Relaxed structures: Li(110) on C-ended W2C(110) (ζ-Fe2N structure)

The metal film is strained to fit the substrate, and the learned potential PET-MAD placed it. DFT then relaxed the substrate's upper half and the film's two nearest planes, with the rest of the film rigid.

The strained film alone (36 Li atoms), relaxed in r2SCAN+rVV10:
36
Lattice="7.6788 -5.1952 0 7.6788 5.1952 0 0 0 30.2708" pbc="T T F"
Li 7.792 -3.36 17.412
Li 5.158 -1.681 17.445
Li 9.055 -0.674 17.541
Li 2.657 0.104 17.468
Li 12.248 0.527 17.509
Li 6.459 1.004 17.541
Li 9.673 2.288 17.506
Li 7.137 4.015 17.536
Li 11.649 -2.445 17.62
Li 9.674 -3.099 19.787
Li 7.099 -1.409 19.818
Li 4.523 0.318 19.847
Li 14.07 0.827 19.849
Li 10.749 -0.347 19.901
Li 8.19 1.406 19.891
Li 11.514 2.571 19.862
Li 8.931 4.334 19.874
Li 5.63 3.093 19.951
Li 8.117 -3.903 22.304
Li 5.557 -2.171 22.304
Li 8.97 -1.017 22.304
Li 2.998 -0.439 22.304
Li 12.383 0.138 22.304
Li 6.41 0.715 22.304
Li 9.823 1.869 22.304
Li 3.851 2.447 22.304
Li 7.264 3.601 22.304
Li 9.823 -3.326 24.76
Li 7.264 -1.594 24.76
Li 10.677 -0.439 24.76
Li 4.704 0.138 24.76
Li 14.089 0.715 24.76
Li 8.117 1.292 24.76
Li 11.53 2.447 24.76
Li 5.557 3.024 24.76
Li 8.97 4.179 24.76

The substrate's slab alone (24 C and 48 W atoms), relaxed in r2SCAN+rVV10:
72
Lattice="7.6788 -5.1952 0 7.6788 5.1952 0 0 0 30.2708" pbc="T T F"
C 7.039 -3.735 5.5
C 3.2 1.137 5.502
C 10.879 1.137 5.502
C 7.039 1.46 5.5
W 9.094 -3.071 5.757
W 5.256 0.473 5.757
W 12.934 0.473 5.757
W 9.094 2.124 5.757
W 6.268 -2.126 6.526
W 2.428 -0.471 6.526
W 10.107 -0.471 6.526
W 6.268 3.07 6.526
W 7.689 -4.768 7.279
W 7.689 0.428 7.279
W 3.85 2.17 7.279
W 11.529 2.17 7.279
W 8.781 -2.272 8.242
W 4.942 -0.327 8.243
W 12.62 -0.327 8.243
W 8.781 2.923 8.242
C 3.019 -1.313 8.284
C 6.859 -1.285 8.284
C 10.698 -1.313 8.284
C 6.859 3.91 8.284
W 6.082 -3.032 9.183
W 2.243 0.434 9.183
W 9.921 0.434 9.183
W 6.082 2.163 9.183
W 3.537 -2.176 10.085
W 11.216 -2.176 10.085
W 7.377 -0.422 10.085
W 7.377 4.774 10.085
C 6.633 -3.898 11.03
W 8.544 -3.04 11.024
W 4.705 0.443 11.024
W 12.384 0.443 11.024
C 2.793 1.301 11.03
C 6.633 1.297 11.03
C 10.472 1.301 11.03
W 8.544 2.155 11.024
W 5.873 -2.192 12.016
C 3.967 -1.269 11.958
C 7.807 -1.329 11.958
C 11.646 -1.269 11.958
W 2.034 -0.406 12.016
W 9.712 -0.406 12.016
W 5.873 3.004 12.016
C 7.807 3.866 11.958
W 7.103 -4.776 12.894
W 7.103 0.42 12.894
W 3.264 2.178 12.894
W 10.942 2.178 12.894
W 8.221 -2.228 13.842
W 4.382 -0.37 13.842
W 12.06 -0.37 13.842
W 8.221 2.968 13.842
W 5.571 -3.061 14.611
W 1.732 0.463 14.611
W 9.411 0.463 14.611
W 5.571 2.134 14.611
C 7.488 -3.904 14.903
C 3.648 1.306 14.903
C 7.488 1.291 14.903
C 11.327 1.306 14.903
W 3.035 -2.02 15.45
W 10.714 -2.02 15.45
W 6.874 -0.578 15.45
W 6.874 4.617 15.45
C 4.975 -1.384 15.752
C 12.653 -1.384 15.752
C 8.814 -1.215 15.751
C 8.814 3.981 15.751

The strained film alone (36 Li atoms), relaxed in r2SCAN+rVV10:
36
Lattice="7.6788 -5.1952 0 7.6788 5.1952 0 0 0 30.2708" pbc="T T F"
Li 7.99 -3.644 18.142
Li 11.403 -2.49 18.142
Li 5.43 -1.912 18.142
Li 8.843 -0.758 18.142
Li 2.871 -0.181 18.142
Li 12.256 0.397 18.142
Li 6.284 0.974 18.142
Li 9.696 2.128 18.142
Li 7.137 3.86 18.142
Li 6.286 -4.228 20.488
Li 9.699 -3.073 20.488
Li 3.727 -2.496 20.488
Li 7.14 -1.342 20.488
Li 1.167 -0.764 20.488
Li 10.553 -0.187 20.488
Li 4.58 0.39 20.488
Li 7.993 1.544 20.488
Li 5.433 3.276 20.488
Li 7.992 -3.647 22.915
Li 11.405 -2.493 22.915
Li 5.433 -1.915 22.915
Li 8.845 -0.761 22.915
Li 2.873 -0.184 22.915
Li 12.258 0.394 22.915
Li 6.286 0.971 22.915
Li 9.699 2.125 22.915
Li 7.139 3.857 22.915
Li 6.286 -4.224 25.372
Li 9.699 -3.07 25.372
Li 3.726 -2.493 25.372
Li 7.139 -1.338 25.372
Li 1.167 -0.761 25.372
Li 10.552 -0.184 25.372
Li 4.579 0.394 25.372
Li 7.992 1.548 25.372
Li 5.433 3.28 25.372
